Relaxed surfaces of SSe3Zn4 (I-42m)

Miller indices refer to the conventional cell with roughly a = 5.6 Å, c = 11.3 Å. A slab's termination, or an adsorbate's site, needn't be the most stable one. Unless it was free, the lattice is the bulk crystal's, which may come from another functional.

A (102) slab (5 S, 15 Se and 20 Zn atoms), relaxed in r2SCAN:
40
Lattice="5.5964 0 0 0 15.8243 0 0 0 21.9689" pbc="T T F"
Se 2.798 1.935 6.843
Se 2.805 13.857 6.848
Se 2.837 5.967 6.853
S 2.789 9.888 6.996
Zn 1.715 3.964 7.452
Zn 1.716 7.961 7.489
Zn 1.755 11.829 7.501
Zn 1.622 15.807 7.532
Zn 4.123 1.907 8.892
Zn 4.057 9.897 8.93
Zn 4.101 13.909 8.91
Se 5.488 3.952 8.998
Zn 4.024 5.931 8.983
Se 5.491 7.907 9.036
Se 5.489 11.883 9.006
S 5.487 15.814 9.02
Zn 1.255 0.003 10.937
Se 2.73 1.973 10.945
Zn 1.354 4.011 10.961
S 2.723 5.933 10.984
Zn 1.354 7.855 11.008
Se 2.73 9.893 11.023
Zn 1.255 11.863 11.032
Se 2.723 13.845 10.984
Se 5.491 3.959 12.933
S 5.487 11.876 12.948
Zn 4.057 1.969 13.039
Zn 4.024 5.935 12.986
Se 5.488 7.914 12.971
Se 5.489 15.807 12.963
Zn 4.123 9.959 13.077
Zn 4.101 13.781 13.059
Zn 1.622 11.884 14.437
Zn 1.755 0.037 14.467
Zn 1.716 3.905 14.48
Zn 1.715 7.902 14.516
S 2.789 1.978 14.973
Se 2.837 5.898 15.116
Se 2.798 9.931 15.125
Se 2.805 13.833 15.121
